Relaxed point defects in BaNb2O4 (Pbcm)

Each is one defect in a periodic cell, named by the atoms that it adds and removes. Nearby atoms may have rearranged, and its site needn't be the most stable one. Unless it was free, the lattice is the bulk crystal's, which may come from another functional.

One interstitial H atom (Ba16HNb32O64, charge +1), loosely relaxed in HSE06:
113
Lattice="0 0 -11.8137 10.2406 0 -5.9068 0 -13.2476 0" pbc="T T T"
O 10.178 -4.565 -16.26
Nb 8.458 -3.279 -16.256
O 10.147 -2.01 -16.255
Ba 8.737 -6.685 -16.244
O 7.74 -11.24 -14.795
Nb 9.455 -9.926 -14.767
O 7.619 -4.612 -14.795
Nb 5.905 -3.306 -14.77
O 7.739 -8.616 -14.74
O 7.62 -2 -14.744
Ba 3.632 -13.182 -13.294
Ba 8.741 -13.173 -13.294
O 5.214 -11.228 -13.291
Nb 6.892 -9.954 -13.29
O 5.173 -8.666 -13.291
Ba 6.614 -6.582 -13.291
O 5.03 -4.602 -13.294
O 10.124 -4.616 -13.294
Nb 3.349 -3.332 -13.295
Nb 8.459 -3.335 -13.295
O 10.162 -2.051 -13.293
O 5.066 -2.047 -13.294
O 2.62 -11.24 -11.788
O 7.74 -11.24 -11.788
Nb 4.335 -9.929 -11.814
Nb 9.455 -9.927 -11.814
O 2.619 -8.616 -11.843
O 7.739 -8.616 -11.841
O 2.501 -4.612 -11.794
O 7.62 -4.613 -11.793
Nb 0.785 -3.303 -11.83
Nb 5.905 -3.306 -11.819
O 2.504 -1.998 -11.842
O 7.621 -2 -11.844
Ba 1.501 -0.014 -10.352
O 0.053 -11.189 -10.337
O 5.173 -11.191 -10.337
Nb 1.772 -9.899 -10.337
Nb 6.892 -9.902 -10.337
O 0.093 -8.626 -10.338
O 5.215 -8.629 -10.337
Ba 3.629 -6.682 -10.35
Ba 8.737 -6.685 -10.343
O 5.064 -4.564 -10.342
O 10.179 -4.566 -10.328
Nb 3.353 -3.28 -10.35
Nb 8.459 -3.28 -10.333
O 5.029 -2.011 -10.343
O 10.147 -2.009 -10.334
Ba 6.615 -0.026 -10.342
O 2.618 -11.24 -8.89
O 7.739 -11.241 -8.889
Nb 4.335 -9.927 -8.861
Nb 9.455 -9.928 -8.861
O 2.513 -4.619 -8.909
O 7.621 -4.615 -8.888
Nb 0.75 -3.308 -8.925
Nb 5.919 -3.305 -8.869
O 2.516 -1.993 -8.861
O 2.621 -8.614 -8.835
O 7.74 -8.617 -8.833
O 7.621 -1.992 -8.839
Ba 3.618 -13.164 -7.387
Ba 8.736 -13.176 -7.387
O 0.093 -11.226 -7.384
O 5.212 -11.228 -7.384
Nb 1.772 -9.954 -7.384
Nb 6.892 -9.956 -7.384
O 0.054 -8.664 -7.384
O 5.174 -8.666 -7.385
Ba 1.503 -6.59 -7.385
Ba 6.625 -6.591 -7.384
O 5.047 -4.6 -7.388
O 10.15 -4.6 -7.387
H 1.648 -3.343 -7.387
Nb 3.421 -3.334 -7.389
Nb 8.469 -3.329 -7.388
O 5.076 -2.043 -7.387
O 10.186 -2.037 -7.386
O 2.618 -11.24 -5.879
O 7.739 -11.241 -5.88
Nb 4.335 -9.927 -5.906
Nb 9.455 -9.928 -5.907
O 2.62 -8.613 -5.934
O 7.74 -8.616 -5.935
O 2.513 -4.619 -5.867
O 7.621 -4.614 -5.886
Nb 0.748 -3.308 -5.851
Nb 5.918 -3.304 -5.907
O 2.515 -1.993 -5.914
O 7.62 -1.994 -5.935
O 0.053 -11.189 -4.432
O 5.172 -11.191 -4.431
Nb 1.772 -9.899 -4.43
Nb 6.892 -9.902 -4.43
O 0.093 -8.626 -4.43
O 5.215 -8.629 -4.43
Ba 3.629 -6.682 -4.424
O 5.064 -4.564 -4.432
Nb 3.353 -3.279 -4.427
O 5.029 -2.011 -4.432
Ba 1.502 -0.014 -4.418
Ba 6.614 -0.026 -4.427
O 2.62 -11.241 -2.981
Nb 4.335 -9.928 -2.954
O 2.501 -4.61 -2.983
O 2.62 -8.617 -2.926
Nb 0.784 -3.303 -2.944
O 2.504 -1.999 -2.933
O 0.092 -11.23 -1.477
Nb 1.771 -9.956 -1.477
O 0.053 -8.667 -1.477
Ba 1.495 -6.583 -1.479

One interstitial H atom (Ba16HNb32O64, charge -1), relaxed in HSE06:
113
Lattice="0 0 -11.8137 10.2406 0 -5.9068 0 -13.2476 0" pbc="T T T"
Ba 8.764 -6.673 -16.252
O 10.195 -4.582 -16.253
Nb 8.479 -3.286 -16.253
O 10.158 -2.017 -16.252
O 7.746 -11.246 -14.778
Nb 9.456 -9.935 -14.771
O 7.742 -8.619 -14.758
O 7.623 -4.628 -14.812
Nb 5.911 -3.307 -14.775
O 7.636 -2.005 -14.734
Ba 3.609 -13.2 -13.373
O 5.209 -11.229 -13.291
Nb 6.885 -9.94 -13.297
O 5.164 -8.657 -13.305
Ba 6.614 -6.574 -13.325
O 5.025 -4.621 -13.308
O 10.15 -4.642 -13.317
Nb 8.473 -3.362 -13.298
Nb 3.353 -3.342 -13.299
O 10.19 -2.077 -13.279
O 5.071 -2.05 -13.288
Ba 8.755 -13.205 -13.116
O 7.726 -8.582 -11.861
O 2.505 -2.001 -11.852
O 2.622 -11.25 -11.804
O 7.727 -11.17 -11.793
Nb 4.333 -9.924 -11.822
Nb 9.457 -9.88 -11.819
O 2.615 -8.619 -11.844
O 7.615 -4.66 -11.805
O 2.502 -4.631 -11.795
Nb 0.788 -3.319 -11.824
Nb 5.904 -3.34 -11.822
O 7.611 -2.063 -11.838
H 9.025 -13.234 -10.37
O 0.056 -11.202 -10.343
O 5.181 -11.162 -10.343
Nb 1.77 -9.914 -10.343
Nb 6.883 -9.862 -10.343
O 0.093 -8.64 -10.343
O 5.197 -8.608 -10.343
Ba 3.6 -6.671 -10.346
Ba 8.703 -6.673 -10.345
O 5.059 -4.603 -10.344
O 10.204 -4.649 -10.345
Nb 3.353 -3.295 -10.346
Nb 8.476 -3.337 -10.345
O 10.194 -2.151 -10.345
O 5.042 -2.05 -10.345
Ba 1.499 -0.051 -10.343
Ba 6.601 -0.036 -10.349
O 2.622 -11.251 -8.883
O 7.726 -11.172 -8.895
Nb 4.333 -9.923 -8.864
Nb 9.456 -9.88 -8.866
O 7.614 -4.659 -8.885
O 2.503 -4.631 -8.895
Nb 0.788 -3.32 -8.868
Nb 5.904 -3.34 -8.869
O 7.61 -2.06 -8.854
O 2.615 -8.619 -8.843
O 7.726 -8.582 -8.824
O 2.506 -2.001 -8.838
Ba 8.755 -13.205 -7.577
O 0.085 -11.213 -7.369
O 5.209 -11.229 -7.396
Nb 1.768 -9.947 -7.388
Nb 6.885 -9.939 -7.387
O 5.164 -8.657 -7.383
O 0.052 -8.646 -7.41
Ba 1.511 -6.578 -7.379
Ba 6.613 -6.574 -7.364
O 5.026 -4.621 -7.382
O 10.15 -4.641 -7.374
Nb 8.473 -3.361 -7.393
Nb 3.353 -3.342 -7.392
O 10.19 -2.076 -7.411
O 5.071 -2.05 -7.401
Ba 3.614 -13.2 -7.319
O 7.636 -2.004 -5.956
O 2.603 -11.222 -5.877
O 7.747 -11.247 -5.91
Nb 4.339 -9.931 -5.909
Nb 9.456 -9.936 -5.914
O 2.637 -8.6 -5.946
O 7.742 -8.619 -5.928
O 2.528 -4.644 -5.891
O 7.623 -4.629 -5.879
Nb 0.794 -3.369 -5.915
Nb 5.911 -3.307 -5.916
O 2.483 -2.019 -5.93
O 5.181 -11.208 -4.437
O 0.083 -11.076 -4.435
Nb 1.778 -9.858 -4.436
Nb 6.894 -9.916 -4.436
O 0.11 -8.564 -4.436
O 5.223 -8.633 -4.437
Ba 3.644 -6.666 -4.438
O 5.08 -4.57 -4.438
Nb 3.36 -3.287 -4.439
O 5.043 -1.995 -4.438
Ba 1.291 -0.037 -4.443
Ba 6.707 -0.045 -4.437
O 2.603 -11.223 -2.997
Nb 4.339 -9.931 -2.963
O 2.527 -4.643 -2.986
Nb 0.794 -3.368 -2.963
O 2.637 -8.601 -2.927
O 2.483 -2.018 -2.947
O 0.085 -11.214 -1.503
Nb 1.768 -9.947 -1.484
O 0.052 -8.646 -1.462
Ba 1.51 -6.577 -1.496

One interstitial H atom (Ba16HNb32O64, atomic moments summing to 0.9 μB), loosely relaxed in HSE06:
113
Lattice="0 0 -11.8137 10.2406 0 -5.9068 0 -13.2476 0" pbc="T T T"
Ba 8.763 -6.675 -16.252
O 10.191 -4.574 -16.253
Nb 8.476 -3.285 -16.253
O 10.158 -2.023 -16.253
O 7.748 -11.242 -14.779
Nb 9.457 -9.936 -14.772
O 7.743 -8.625 -14.758
O 7.621 -4.624 -14.812
Nb 5.91 -3.306 -14.775
O 7.634 -2.01 -14.735
Ba 3.61 -13.197 -13.374
O 5.209 -11.224 -13.291
Nb 6.887 -9.942 -13.299
O 5.167 -8.666 -13.305
Ba 6.613 -6.576 -13.324
O 5.027 -4.613 -13.308
O 10.152 -4.635 -13.318
Nb 8.47 -3.362 -13.299
Nb 3.351 -3.342 -13.3
O 5.067 -2.056 -13.29
O 10.188 -2.085 -13.281
Ba 8.756 -13.204 -13.113
O 7.727 -8.586 -11.862
O 2.503 -2.005 -11.853
O 2.624 -11.247 -11.802
O 7.729 -11.166 -11.792
Nb 4.334 -9.925 -11.822
Nb 9.458 -9.881 -11.82
O 2.616 -8.625 -11.844
O 7.614 -4.655 -11.805
O 2.502 -4.625 -11.795
Nb 0.788 -3.318 -11.822
Nb 5.903 -3.339 -11.822
O 7.609 -2.068 -11.84
H 9.001 -13.234 -10.368
O 0.058 -11.197 -10.343
O 5.185 -11.158 -10.342
Nb 1.773 -9.914 -10.343
Nb 6.887 -9.863 -10.344
O 0.093 -8.647 -10.343
O 5.197 -8.614 -10.343
Ba 3.601 -6.673 -10.346
Ba 8.701 -6.674 -10.345
O 5.057 -4.594 -10.345
O 10.2 -4.642 -10.346
Nb 3.351 -3.291 -10.345
Nb 8.473 -3.334 -10.345
O 10.191 -2.156 -10.346
O 5.044 -2.053 -10.346
Ba 1.497 -0.05 -10.342
Ba 6.614 -0.034 -10.349
O 2.624 -11.247 -8.883
O 7.728 -11.167 -8.895
Nb 4.334 -9.924 -8.865
Nb 9.458 -9.88 -8.867
O 7.614 -4.653 -8.886
O 2.503 -4.625 -8.896
Nb 0.788 -3.319 -8.868
Nb 5.903 -3.338 -8.868
O 7.61 -2.065 -8.853
O 2.616 -8.625 -8.843
O 7.727 -8.587 -8.824
O 2.504 -2.005 -8.837
Ba 8.756 -13.204 -7.582
O 0.086 -11.207 -7.368
O 5.209 -11.223 -7.395
Nb 1.771 -9.95 -7.388
Nb 6.887 -9.942 -7.387
O 0.056 -8.653 -7.409
O 5.167 -8.665 -7.382
Ba 1.513 -6.579 -7.38
Ba 6.613 -6.575 -7.364
O 5.028 -4.613 -7.382
O 10.152 -4.634 -7.374
Nb 8.47 -3.361 -7.392
Nb 3.351 -3.342 -7.391
O 5.068 -2.057 -7.401
O 10.188 -2.084 -7.411
Ba 3.614 -13.197 -7.318
O 7.634 -2.008 -5.957
O 2.605 -11.218 -5.876
O 7.749 -11.243 -5.908
Nb 4.34 -9.932 -5.909
Nb 9.457 -9.937 -5.915
O 2.638 -8.605 -5.946
O 7.744 -8.624 -5.928
O 2.526 -4.638 -5.89
O 7.622 -4.624 -5.879
Nb 0.792 -3.367 -5.914
Nb 5.91 -3.305 -5.914
O 2.481 -2.023 -5.931
O 5.184 -11.203 -4.436
O 0.084 -11.07 -4.435
Nb 1.78 -9.858 -4.436
Nb 6.897 -9.915 -4.437
O 0.108 -8.569 -4.436
O 5.223 -8.639 -4.436
Ba 3.643 -6.667 -4.438
O 5.076 -4.562 -4.438
Nb 3.357 -3.284 -4.438
O 5.043 -2.001 -4.438
Ba 1.287 -0.036 -4.442
Ba 6.708 -0.044 -4.436
O 2.605 -11.219 -2.997
Nb 4.339 -9.933 -2.964
O 2.526 -4.637 -2.987
Nb 0.792 -3.367 -2.963
O 2.638 -8.606 -2.926
O 2.481 -2.022 -2.947
O 0.085 -11.208 -1.502
Nb 1.771 -9.95 -1.484
O 0.056 -8.653 -1.462
Ba 1.512 -6.579 -1.494
